Relaxed structures from a DFT study of Mo(cyclo[CCHCHCHCH])(CO)2(NO) adsorbed on Mo(111)

They can include metastable forms and reference structures, such as a clean host or a free molecule. Learned potentials proposed many of the starting structures, and made any amorphous part.

A slab (C7H4Mo109NO3), relaxed in rev-vdW-DF2 with the first 54 atoms held:
124
Lattice="13.3588 0 0 -6.6794 11.5691 0 0 0 27.5" pbc="T T F"
Mo 0 2.571 6
Mo 4.453 2.571 6
Mo 8.906 2.571 6
Mo -2.226 6.427 6
Mo 2.227 6.427 6
Mo 6.679 6.427 6
Mo -4.453 10.284 6
Mo 0 10.284 6
Mo 4.453 10.284 6
Mo 2.227 1.286 6.909
Mo 6.679 1.286 6.909
Mo 11.132 1.286 6.909
Mo 0 5.142 6.909
Mo 4.453 5.142 6.909
Mo 8.906 5.142 6.909
Mo -2.226 8.998 6.909
Mo 2.226 8.998 6.909
Mo 6.679 8.998 6.909
Mo 0 0 7.818
Mo 4.453 0 7.818
Mo 8.906 0 7.818
Mo -2.227 3.856 7.818
Mo 2.226 3.856 7.818
Mo 6.679 3.856 7.818
Mo -4.453 7.713 7.818
Mo 0 7.713 7.818
Mo 4.453 7.713 7.818
Mo 0 2.571 8.727
Mo 4.453 2.571 8.727
Mo 8.906 2.571 8.727
Mo -2.226 6.427 8.727
Mo 2.227 6.427 8.727
Mo 6.679 6.427 8.727
Mo -4.453 10.284 8.727
Mo 0 10.284 8.727
Mo 4.453 10.284 8.727
Mo 2.227 1.286 9.636
Mo 6.679 1.286 9.636
Mo 11.132 1.286 9.636
Mo 0 5.142 9.636
Mo 4.453 5.142 9.636
Mo 8.906 5.142 9.636
Mo -2.226 8.998 9.636
Mo 2.226 8.998 9.636
Mo 6.679 8.998 9.636
Mo 0 0 10.545
Mo 4.453 0 10.545
Mo 8.906 0 10.545
Mo -2.227 3.856 10.545
Mo 2.226 3.856 10.545
Mo 6.679 3.856 10.545
Mo -4.453 7.713 10.545
Mo 0 7.713 10.545
Mo 4.453 7.713 10.545
Mo -0.001 2.569 11.463
Mo 4.458 2.565 11.473
Mo 8.905 2.568 11.47
Mo -2.233 6.424 11.465
Mo 2.227 6.426 11.465
Mo 6.686 6.426 11.47
Mo -4.452 10.284 11.461
Mo -0.001 10.293 11.467
Mo 4.451 10.29 11.461
Mo 2.229 1.278 12.403
Mo 6.677 1.28 12.42
Mo 11.125 1.304 12.366
Mo 0.004 5.146 12.391
Mo 4.452 5.141 12.403
Mo 8.905 5.137 12.408
Mo -2.23 9 12.385
Mo 2.224 8.999 12.377
Mo 6.683 9.006 12.388
Mo 4.46 0.007 13.303
Mo 8.92 0.01 13.317
Mo 13.337 0.014 13.3
Mo 2.241 3.844 13.296
Mo -2.224 3.851 13.292
Mo 6.681 3.853 13.295
Mo -0.01 7.716 13.287
Mo 4.466 7.706 13.28
Mo 8.903 7.701 13.293
Mo 0.021 2.579 14.21
Mo 8.85 2.588 14.212
Mo 6.678 6.397 14.239
Mo 4.447 10.283 14.197
Mo 4.492 2.59 14.252
Mo -2.219 6.42 14.251
Mo 2.215 6.436 14.262
Mo -4.46 10.296 14.262
Mo -0.002 10.279 14.255
Mo 2.219 1.268 15.032
Mo 0.028 5.159 15.009
Mo 4.437 5.15 15.026
Mo -2.23 8.99 15.006
Mo 2.224 8.971 15.001
Mo 6.684 9.022 15.012
Mo 6.68 1.271 15.099
Mo 11.145 1.336 15.076
Mo 8.916 5.131 15.079
Mo 2.211 3.836 15.734
Mo -4.437 7.745 15.738
Mo -0.027 7.731 15.744
Mo 4.454 7.75 15.72
Mo -2.19 3.944 15.805
Mo -2.239 11.546 15.755
Mo 6.622 11.522 15.816
Mo 2.213 11.41 15.858
Mo 6.649 3.933 16.016
N 10.365 0.732 16.916
Mo 9.1 2.459 17.034
O 11.778 0.674 17.09
C 6.014 5.318 17.917
H 5.606 6.33 17.898
C 7.516 3.538 18.015
C 5.254 4.114 18.002
C 7.392 4.976 17.959
H 8.227 5.677 17.977
C 6.164 3.027 18.095
C 10.439 3.521 18.052
H 4.167 4.056 18.058
H 5.888 1.98 18.202
C 8.652 1.411 18.729
O -2.167 4.098 18.755
O 8.433 0.857 19.715

A slab (C7H4Mo109NO3), relaxed in rev-vdW-DF2 with the first 54 atoms held:
124
Lattice="13.3588 0 0 -6.6794 11.5691 0 0 0 27.5" pbc="T T F"
Mo 0 2.571 6
Mo 4.453 2.571 6
Mo 8.906 2.571 6
Mo -2.226 6.427 6
Mo 2.227 6.427 6
Mo 6.679 6.427 6
Mo -4.453 10.284 6
Mo 0 10.284 6
Mo 4.453 10.284 6
Mo 2.227 1.286 6.909
Mo 6.679 1.286 6.909
Mo 11.132 1.286 6.909
Mo 0 5.142 6.909
Mo 4.453 5.142 6.909
Mo 8.906 5.142 6.909
Mo -2.226 8.998 6.909
Mo 2.226 8.998 6.909
Mo 6.679 8.998 6.909
Mo 0 0 7.818
Mo 4.453 0 7.818
Mo 8.906 0 7.818
Mo -2.227 3.856 7.818
Mo 2.226 3.856 7.818
Mo 6.679 3.856 7.818
Mo -4.453 7.713 7.818
Mo 0 7.713 7.818
Mo 4.453 7.713 7.818
Mo 0 2.571 8.727
Mo 4.453 2.571 8.727
Mo 8.906 2.571 8.727
Mo -2.226 6.427 8.727
Mo 2.227 6.427 8.727
Mo 6.679 6.427 8.727
Mo -4.453 10.284 8.727
Mo 0 10.284 8.727
Mo 4.453 10.284 8.727
Mo 2.227 1.286 9.636
Mo 6.679 1.286 9.636
Mo 11.132 1.286 9.636
Mo 0 5.142 9.636
Mo 4.453 5.142 9.636
Mo 8.906 5.142 9.636
Mo -2.226 8.998 9.636
Mo 2.226 8.998 9.636
Mo 6.679 8.998 9.636
Mo 0 0 10.545
Mo 4.453 0 10.545
Mo 8.906 0 10.545
Mo -2.227 3.856 10.545
Mo 2.226 3.856 10.545
Mo 6.679 3.856 10.545
Mo -4.453 7.713 10.545
Mo 0 7.713 10.545
Mo 4.453 7.713 10.545
Mo 0.007 2.57 11.464
Mo 4.448 2.565 11.474
Mo 8.915 2.566 11.455
Mo -2.231 6.432 11.469
Mo 2.222 6.419 11.46
Mo 6.685 6.432 11.463
Mo -4.457 10.295 11.471
Mo -0.005 10.294 11.466
Mo 4.456 10.282 11.459
Mo 4.458 5.128 12.335
Mo 2.225 1.298 12.384
Mo 6.692 1.299 12.376
Mo 11.137 1.284 12.383
Mo -0.009 5.132 12.394
Mo 8.91 5.149 12.394
Mo -2.241 9.009 12.406
Mo 2.229 8.995 12.374
Mo 6.672 8.988 12.401
Mo 6.685 3.85 13.228
Mo 0.001 0.003 13.306
Mo 4.444 0.042 13.326
Mo 2.239 3.847 13.305
Mo 11.131 3.854 13.297
Mo -4.458 7.731 13.312
Mo -0.015 7.719 13.295
Mo 4.447 7.68 13.257
Mo 2.239 11.564 13.286
Mo 2.203 6.411 14.169
Mo 6.675 6.394 14.248
Mo 4.473 10.241 14.243
Mo -4.471 10.291 14.249
Mo -0.027 10.272 14.217
Mo 0.007 2.595 14.257
Mo 4.494 2.6 14.323
Mo 8.889 2.602 14.253
Mo -2.222 6.432 14.265
Mo 6.814 1.253 15.047
Mo 11.135 1.277 14.995
Mo -0.028 5.157 15.033
Mo 4.488 5.156 15.011
Mo 8.941 5.174 15.032
Mo 2.231 8.984 14.981
Mo 6.63 8.968 15.037
Mo -2.239 9.052 15.042
Mo 2.143 1.263 15.093
Mo -0.01 7.727 15.738
Mo 2.319 11.515 15.75
Mo 4.388 0.074 15.828
Mo 11.126 3.824 15.755
Mo -4.469 7.742 15.75
Mo 6.595 11.538 15.777
Mo 4.304 7.673 15.858
Mo 2.211 3.929 15.952
Mo 6.798 3.907 15.963
C 5.388 2.266 16.345
C 3.559 5.522 16.927
O 5.827 1.098 16.964
O 2.825 1.18 17.088
N 2.872 2.566 17.285
O 3.438 6.701 17.472
Mo 4.447 3.775 17.567
C 6.613 4.159 18.125
H 5.963 6.31 18.16
C 5.883 5.311 18.584
H 6.504 2.039 18.93
C 6.159 3.067 18.987
C 4.948 4.923 19.588
C 5.142 3.535 19.853
H 4.222 5.574 20.071
H 4.589 2.942 20.579

A slab (C7H4Mo109NO3), relaxed in rev-vdW-DF2 with the first 54 atoms held:
124
Lattice="13.3588 0 0 -6.6794 11.5691 0 0 0 27.5" pbc="T T F"
Mo 0 2.571 6
Mo 4.453 2.571 6
Mo 8.906 2.571 6
Mo -2.226 6.427 6
Mo 2.227 6.427 6
Mo 6.679 6.427 6
Mo -4.453 10.284 6
Mo 0 10.284 6
Mo 4.453 10.284 6
Mo 2.227 1.286 6.909
Mo 6.679 1.286 6.909
Mo 11.132 1.286 6.909
Mo 0 5.142 6.909
Mo 4.453 5.142 6.909
Mo 8.906 5.142 6.909
Mo -2.226 8.998 6.909
Mo 2.226 8.998 6.909
Mo 6.679 8.998 6.909
Mo 0 0 7.818
Mo 4.453 0 7.818
Mo 8.906 0 7.818
Mo -2.227 3.856 7.818
Mo 2.226 3.856 7.818
Mo 6.679 3.856 7.818
Mo -4.453 7.713 7.818
Mo 0 7.713 7.818
Mo 4.453 7.713 7.818
Mo 0 2.571 8.727
Mo 4.453 2.571 8.727
Mo 8.906 2.571 8.727
Mo -2.226 6.427 8.727
Mo 2.227 6.427 8.727
Mo 6.679 6.427 8.727
Mo -4.453 10.284 8.727
Mo 0 10.284 8.727
Mo 4.453 10.284 8.727
Mo 2.227 1.286 9.636
Mo 6.679 1.286 9.636
Mo 11.132 1.286 9.636
Mo 0 5.142 9.636
Mo 4.453 5.142 9.636
Mo 8.906 5.142 9.636
Mo -2.226 8.998 9.636
Mo 2.226 8.998 9.636
Mo 6.679 8.998 9.636
Mo 0 0 10.545
Mo 4.453 0 10.545
Mo 8.906 0 10.545
Mo -2.227 3.856 10.545
Mo 2.226 3.856 10.545
Mo 6.679 3.856 10.545
Mo -4.453 7.713 10.545
Mo 0 7.713 10.545
Mo 4.453 7.713 10.545
Mo 0.005 2.558 11.469
Mo 4.46 2.57 11.462
Mo 8.905 2.575 11.459
Mo -2.232 6.432 11.46
Mo 2.225 6.431 11.457
Mo 6.677 6.444 11.465
Mo -4.449 10.278 11.478
Mo 0.004 10.281 11.464
Mo 4.449 10.29 11.479
Mo 6.679 1.293 12.333
Mo -2.226 8.992 12.347
Mo 2.237 1.266 12.415
Mo 11.139 1.276 12.41
Mo -0.002 5.12 12.369
Mo 4.459 5.149 12.385
Mo 8.902 5.16 12.38
Mo 2.235 9.014 12.35
Mo 6.676 9.002 12.423
Mo 8.882 0.013 13.316
Mo 2.239 3.831 13.295
Mo 6.677 3.892 13.281
Mo 11.132 3.851 13.29
Mo -4.443 7.73 13.325
Mo -0.007 7.715 13.277
Mo 4.424 7.739 13.308
Mo -2.197 11.538 13.318
Mo -6.671 11.554 13.327
Mo 4.439 2.561 14.222
Mo 8.942 2.581 14.176
Mo -2.222 6.418 14.224
Mo 2.233 6.412 14.165
Mo -0.007 10.259 14.203
Mo 0.009 2.549 14.265
Mo 6.661 6.472 14.266
Mo -4.418 10.277 14.275
Mo 4.421 10.284 14.28
Mo 11.119 1.296 15.039
Mo 6.67 1.415 14.982
Mo 0.017 5.083 14.993
Mo 4.457 5.168 15.015
Mo 8.909 5.151 15.004
Mo 2.179 9.027 15.03
Mo 2.283 1.253 15.063
Mo -2.227 8.94 15.133
Mo 6.661 8.984 15.061
Mo 2.248 3.836 15.739
Mo 11.122 3.862 15.745
Mo 6.699 3.946 15.753
Mo 0.1 7.506 15.823
Mo -4.444 7.699 15.804
Mo -6.663 11.562 15.755
Mo 4.663 0.004 15.875
Mo 8.742 0.072 15.905
Mo 4.307 7.689 15.889
C 6.634 0.262 16.799
N 1.679 8.278 16.889
O 7.369 1.358 17.095
C -2.039 8.85 17.333
O 2.931 7.886 17.376
Mo 0.259 9.801 17.353
H -0.972 6.9 17.797
C -1.116 7.972 18.028
H -2.722 10.906 17.999
C -2.04 10.05 18.139
C 1.857 10.561 18.249
O 2.76 10.963 18.876
C -0.542 8.633 19.166
C -1.124 9.942 19.228
H 0.132 8.194 19.898
H -0.957 10.683 20.006

A slab (C7H4Mo109NO3), relaxed in rev-vdW-DF2 with the first 54 atoms held:
124
Lattice="13.3588 0 0 -6.6794 11.5691 0 0 0 27.5" pbc="T T F"
Mo 0 2.571 6
Mo 4.453 2.571 6
Mo 8.906 2.571 6
Mo -2.226 6.427 6
Mo 2.227 6.427 6
Mo 6.679 6.427 6
Mo -4.453 10.284 6
Mo 0 10.284 6
Mo 4.453 10.284 6
Mo 2.227 1.286 6.909
Mo 6.679 1.286 6.909
Mo 11.132 1.286 6.909
Mo 0 5.142 6.909
Mo 4.453 5.142 6.909
Mo 8.906 5.142 6.909
Mo -2.226 8.998 6.909
Mo 2.226 8.998 6.909
Mo 6.679 8.998 6.909
Mo 0 0 7.818
Mo 4.453 0 7.818
Mo 8.906 0 7.818
Mo -2.227 3.856 7.818
Mo 2.226 3.856 7.818
Mo 6.679 3.856 7.818
Mo -4.453 7.713 7.818
Mo 0 7.713 7.818
Mo 4.453 7.713 7.818
Mo 0 2.571 8.727
Mo 4.453 2.571 8.727
Mo 8.906 2.571 8.727
Mo -2.226 6.427 8.727
Mo 2.227 6.427 8.727
Mo 6.679 6.427 8.727
Mo -4.453 10.284 8.727
Mo 0 10.284 8.727
Mo 4.453 10.284 8.727
Mo 2.227 1.286 9.636
Mo 6.679 1.286 9.636
Mo 11.132 1.286 9.636
Mo 0 5.142 9.636
Mo 4.453 5.142 9.636
Mo 8.906 5.142 9.636
Mo -2.226 8.998 9.636
Mo 2.226 8.998 9.636
Mo 6.679 8.998 9.636
Mo 0 0 10.545
Mo 4.453 0 10.545
Mo 8.906 0 10.545
Mo -2.227 3.856 10.545
Mo 2.226 3.856 10.545
Mo 6.679 3.856 10.545
Mo -4.453 7.713 10.545
Mo 0 7.713 10.545
Mo 4.453 7.713 10.545
Mo -0.001 2.569 11.463
Mo 4.457 2.565 11.473
Mo 8.905 2.569 11.47
Mo -2.234 6.424 11.465
Mo 2.227 6.426 11.465
Mo 6.686 6.426 11.47
Mo -4.453 10.284 11.462
Mo -0.001 10.293 11.467
Mo 4.451 10.29 11.461
Mo 2.228 1.278 12.403
Mo 6.676 1.28 12.419
Mo 11.126 1.304 12.365
Mo 0.004 5.146 12.391
Mo 4.452 5.141 12.403
Mo 8.904 5.137 12.408
Mo -2.231 9 12.385
Mo 2.224 8.999 12.378
Mo 6.683 9.005 12.388
Mo 4.459 0.007 13.303
Mo 8.92 0.01 13.316
Mo 13.337 0.014 13.301
Mo 2.241 3.844 13.296
Mo -2.225 3.851 13.291
Mo 6.681 3.853 13.295
Mo -0.01 7.716 13.287
Mo 4.466 7.706 13.281
Mo 8.902 7.701 13.293
Mo 0.021 2.579 14.21
Mo 8.851 2.587 14.21
Mo 6.678 6.396 14.241
Mo 4.447 10.283 14.197
Mo 4.491 2.589 14.251
Mo -2.22 6.42 14.251
Mo 2.216 6.436 14.263
Mo -4.461 10.296 14.262
Mo -0.002 10.278 14.254
Mo 2.218 1.268 15.032
Mo 4.437 5.149 15.026
Mo 0.027 5.159 15.009
Mo -2.231 8.991 15.007
Mo 2.224 8.972 15.001
Mo 6.683 9.023 15.013
Mo 6.682 1.27 15.098
Mo 11.144 1.337 15.075
Mo 8.915 5.132 15.079
Mo 2.21 3.836 15.734
Mo -4.438 7.744 15.739
Mo -0.027 7.73 15.744
Mo 4.454 7.75 15.72
Mo -2.19 3.944 15.806
Mo -2.24 11.545 15.755
Mo 6.619 11.522 15.817
Mo 2.213 11.41 15.858
Mo 6.647 3.925 16.015
N 10.365 0.735 16.914
Mo 9.105 2.467 17.036
O 11.777 0.67 17.093
C 5.988 5.293 17.92
H 5.569 6.3 17.905
C 7.509 3.53 18.015
H 4.155 4.007 18.044
C 5.242 4.079 17.994
C 7.37 4.966 17.968
H 8.197 5.676 17.992
C 6.163 3.002 18.086
C 10.431 3.546 18.05
H 5.9 1.952 18.189
C 8.689 1.441 18.751
O -2.19 4.136 18.76
O 8.491 0.901 19.749
